Relaxed point defects in Ca3CdZnAs2S2 (R3m)

Each is one defect in a periodic cell, named by the atoms that it adds and removes. Nearby atoms may have rearranged, and its site needn't be the most stable one. Unless it was free, the lattice is the bulk crystal's, which may come from another functional.

One S vacancy (As14Ca21Cd7S13Zn7), relaxed in r2SCAN+rVV10:
62
Lattice="10.4061 -3.6048 0 -18.731 -3.6048 0 10.4061 -8.4112 -13.5776" pbc="T T T"
S -6.244 -10.814 -11.978
S -2.078 -10.812 -11.993
S 2.077 -10.812 -11.993
S 6.246 -10.815 -11.982
S 10.405 -10.82 -11.994
S 14.566 -10.815 -11.982
S 18.731 -10.811 -11.983
Ca -8.324 -9.612 -10.415
Ca -4.163 -9.614 -10.415
Ca 0 -9.613 -10.427
Ca 4.161 -9.614 -10.417
Ca 8.326 -9.614 -10.415
Ca 12.486 -9.612 -10.415
Ca 16.649 -9.611 -10.415
As -0.001 -12.014 -8.617
As -6.245 -8.409 -8.616
As -2.082 -8.412 -8.616
As 2.082 -8.411 -8.617
As 6.242 -8.413 -8.618
As 10.405 -8.411 -8.614
As 14.569 -8.411 -8.616
Zn -2.082 -10.814 -7.78
Zn 2.078 -10.814 -7.778
Zn -4.163 -7.211 -7.778
Zn -0.001 -7.212 -7.794
Zn 4.161 -7.209 -7.777
Zn 8.32 -7.209 -7.794
Zn 12.487 -7.208 -7.791
Cd -10.407 -8.427 -5.914
Cd -6.244 -8.425 -5.914
Cd -2.062 -8.406 -5.914
Cd 2.07 -8.403 -5.915
Cd 6.257 -8.407 -5.916
Cd 0.001 -4.808 -5.915
Cd 4.153 -4.795 -5.913
As -12.485 -7.21 -4.954
As -8.326 -7.208 -4.957
As -4.16 -7.214 -4.959
As 4.166 -7.209 -4.96
As 0.003 -7.198 -4.917
As 8.334 -7.217 -4.924
As 2.072 -3.61 -4.921
Ca -14.57 -6.012 -3.202
Ca -10.408 -6.004 -3.201
Ca -6.243 -6.008 -3.209
Ca -2.104 -6.021 -3.204
Ca 2.106 -6.021 -3.204
Ca 6.249 -6.007 -3.202
Ca 10.405 -5.982 -3.204
S -16.645 -4.8 -1.592
S -12.494 -4.811 -1.589
S -8.319 -4.814 -1.592
S -4.171 -4.807 -1.591
S 4.171 -4.81 -1.589
S 8.323 -4.798 -1.588
Ca -8.322 -7.212 -0.023
Ca -14.569 -3.601 -0.023
Ca -10.406 -3.624 -0.023
Ca -6.247 -3.607 -0.023
Ca -2.099 -3.595 -0.023
Ca 2.097 -3.596 -0.023
Ca 6.244 -3.604 -0.022
